Relaxed structures: P63/mmc Re(10-10) on P-3m1 Sm2O2S(01-11)

7 cells of Re(10-10) on 3 of Sm2O2S(01-11), with [1-21-1] along [10-1-1]; the film is strained by +4.2% and −1.7% in the plane and −0.4% along its normal. The learned potential PET-MAD placed the film on the substrate, for up to three pairs of terminations. DFT then relaxed up to 6 Å on each side of the interface, with the rest of the substrate held and the rest of the film rigid, and the same atoms of each slab alone.

The interface (O36Re70S18Sm36), relaxed in r2SCAN+rVV10:
160
Lattice="5.8379 7.5179 0 -5.8379 7.5179 0 0 0 40.96" pbc="T T F"
O 0 3.267 6.549
O -1.946 10.785 6.549
O 1.946 10.785 6.549
S -1.944 7.441 7.09
S 1.947 7.441 7.09
Sm -3.893 9.815 7.09
Sm -0.001 9.815 7.09
Sm 3.89 9.815 7.09
S 0.001 14.959 7.09
Sm -3.893 5.283 7.48
Sm -0.001 5.283 7.48
Sm 3.891 5.283 7.48
O -1.946 4.319 8.156
O 1.946 4.319 8.156
O 0 11.837 8.156
O -3.89 9.247 9.247
O 0.002 9.246 9.247
O 3.894 9.246 9.247
Sm 0 0.71 9.896
Sm -1.946 8.228 9.896
Sm 1.946 8.228 9.896
S -3.893 6.01 10.128
S -0.002 6.01 10.128
S 3.89 6.01 10.128
Sm -1.944 3.784 10.295
Sm 1.947 3.784 10.295
Sm 0.002 11.302 10.295
O 0.002 2.792 10.951
O -1.944 10.31 10.951
O 1.948 10.31 10.951
O 0 0.251 12.101
O -1.946 7.769 12.101
O 1.946 7.769 12.101
Sm -3.892 6.726 12.835
Sm 0 6.726 12.835
Sm 3.892 6.726 12.835
S -1.946 4.533 12.992
S 1.946 4.533 12.992
S 0 12.051 12.992
Sm 0 2.341 13.149
Sm -1.946 9.859 13.149
Sm 1.946 9.859 13.149
O -3.892 8.816 13.883
O 0 8.816 13.883
O 3.892 8.816 13.883
O -3.892 6.258 15.113
O 0 6.258 15.113
O 3.892 6.258 15.113
Sm -1.946 5.215 15.847
Sm 1.946 5.215 15.847
Sm 0 12.733 15.847
S 0 3.022 16.004
S -1.946 10.54 16.004
S 1.946 10.54 16.004
Sm -3.892 8.347 16.162
Sm 0 8.347 16.162
Sm 3.892 8.347 16.162
O -1.946 7.305 16.895
O 1.946 7.305 16.895
O 0 14.823 16.895
O -1.955 4.742 18.102
O 1.967 4.768 18.135
O -0.008 12.272 18.106
Sm 1.929 11.203 18.828
Sm -0.001 3.738 18.91
S -3.882 9.042 19.028
Sm -1.931 11.276 18.961
Sm -1.942 6.866 19.082
S 0.003 8.999 19.072
S 3.872 9.014 19.055
Sm 0.001 14.405 19.071
Sm 1.948 6.761 19.28
O -3.897 5.905 19.785
O -0.132 5.856 19.899
O 4.057 5.89 19.965
O -0.179 3.109 21.113
O 1.86 10.798 21.081
O 1.966 4.57 21.189
O -1.744 10.63 21.173
Sm -3.838 9.912 21.697
Sm -3.952 5.436 21.98
Sm 3.764 9.837 21.976
Sm 0.022 5.223 22.134
S 1.95 7.588 22.115
Sm 0.062 9.748 22.074
Sm 3.776 5.347 22.221
O -2.098 4.46 22.73
O 0.03 12.041 22.697
S -1.978 7.395 22.976
S -5.443 7.976 23.143
Re 1.204 2.316 24.641
Re -2.73 5.455 24.622
Re 2.132 7.699 24.592
Re 4.572 8.729 24.744
Re 0.388 11.851 24.682
Re -0.305 6.653 24.768
Re -2.175 10.836 24.806
Re -0.781 3.848 25.444
Re 1.65 4.957 25.355
Re -4.963 7.007 25.365
Re -2.454 8.172 25.376
Re 0.036 9.358 25.432
Re 2.53 10.353 25.408
Re 4.119 5.969 25.457
Re -1.637 6.061 26.946
Re 1.711 12.535 26.919
Re 0.028 1.717 26.974
Re 0.881 7.142 26.994
Re 3.349 8.18 27.002
Re -3.313 10.333 26.994
Re -0.792 11.465 27.036
Re 2.919 5.509 27.746
Re -3.722 7.649 27.735
Re 1.301 9.778 27.735
Re -0.383 14.106 27.746
Re -2.038 3.324 27.772
Re 0.447 4.417 27.759
Re -1.231 8.699 27.75
Re -2.891 5.504 29.326
Re -0.395 6.565 29.34
Re 0.453 11.954 29.342
Re 1.272 2.264 29.355
Re 2.11 7.659 29.358
Re 4.613 8.728 29.352
Re -2.055 10.858 29.354
Re -0.808 3.89 30.131
Re 1.694 4.964 30.131
Re 4.196 6.038 30.131
Re -4.978 7.112 30.131
Re -2.476 8.186 30.131
Re 0.026 9.26 30.131
Re 2.528 10.334 30.131
Re 0.026 1.74 31.725
Re -1.642 6.036 31.725
Re 0.86 7.11 31.725
Re 3.361 8.184 31.725
Re -3.31 10.332 31.725
Re -0.808 11.406 31.725
Re 1.693 12.48 31.725
Re -2.056 3.356 32.522
Re 0.446 4.43 32.522
Re 2.948 5.504 32.522
Re -3.724 7.652 32.522
Re -1.222 8.726 32.522
Re 1.28 9.8 32.522
Re -0.388 14.096 32.522
Re 1.278 2.281 34.102
Re -2.891 5.503 34.102
Re -0.39 6.577 34.102
Re 2.112 7.651 34.102
Re 4.614 8.725 34.102
Re -2.058 10.873 34.102
Re 0.444 11.947 34.102
Re -0.808 3.893 34.728
Re 1.694 4.967 34.728
Re 4.196 6.041 34.728
Re -4.978 7.115 34.728
Re -2.476 8.189 34.728
Re 0.026 9.263 34.728
Re 2.528 10.337 34.728

The strained slab of P63/mmc Re(10-10) alone (Re70), relaxed in r2SCAN+rVV10:
70
Lattice="5.8379 7.5179 0 -5.8379 7.5179 0 0 0 23.04" pbc="T T F"
Re 1.264 2.293 6.526
Re -2.906 5.515 6.526
Re -0.404 6.589 6.526
Re 2.098 7.663 6.526
Re 4.6 8.737 6.526
Re -2.072 10.885 6.526
Re 0.43 11.959 6.526
Re -0.821 3.905 7.156
Re 1.681 4.979 7.156
Re 4.183 6.053 7.156
Re -4.991 7.127 7.156
Re -2.489 8.201 7.156
Re 0.013 9.275 7.156
Re 2.515 10.349 7.156
Re 0.014 1.755 8.75
Re -1.654 6.051 8.75
Re 0.848 7.125 8.75
Re 3.35 8.199 8.75
Re -3.322 10.347 8.75
Re -0.82 11.421 8.75
Re 1.682 12.495 8.75
Re -2.071 3.367 9.522
Re 0.43 4.441 9.522
Re 2.932 5.515 9.522
Re -3.739 7.663 9.522
Re -1.238 8.737 9.522
Re 1.264 9.811 9.522
Re -0.404 14.107 9.522
Re 1.264 2.293 11.127
Re -2.906 5.515 11.127
Re -0.404 6.589 11.127
Re 2.098 7.663 11.127
Re 4.6 8.737 11.127
Re -2.072 10.885 11.127
Re 0.43 11.959 11.127
Re -0.821 3.903 11.909
Re 1.681 4.977 11.909
Re 4.183 6.051 11.909
Re -4.991 7.125 11.909
Re -2.489 8.199 11.909
Re 0.013 9.273 11.909
Re 2.515 10.347 11.909
Re 0.012 1.754 13.502
Re -1.656 6.05 13.502
Re 0.846 7.124 13.502
Re 3.348 8.198 13.502
Re -3.324 10.346 13.502
Re -0.822 11.42 13.502
Re 1.68 12.494 13.502
Re -2.069 3.37 14.3
Re 0.433 4.444 14.3
Re 2.935 5.518 14.3
Re -3.737 7.666 14.3
Re -1.235 8.74 14.3
Re 1.267 9.813 14.3
Re -0.401 14.11 14.3
Re 1.265 2.295 15.88
Re -2.905 5.517 15.88
Re -0.403 6.591 15.88
Re 2.099 7.665 15.88
Re 4.601 8.739 15.88
Re -2.071 10.887 15.88
Re 0.431 11.961 15.88
Re -0.821 3.906 16.506
Re 1.681 4.98 16.506
Re 4.183 6.054 16.506
Re -4.991 7.128 16.506
Re -2.489 8.202 16.506
Re 0.013 9.276 16.506
Re 2.515 10.35 16.506
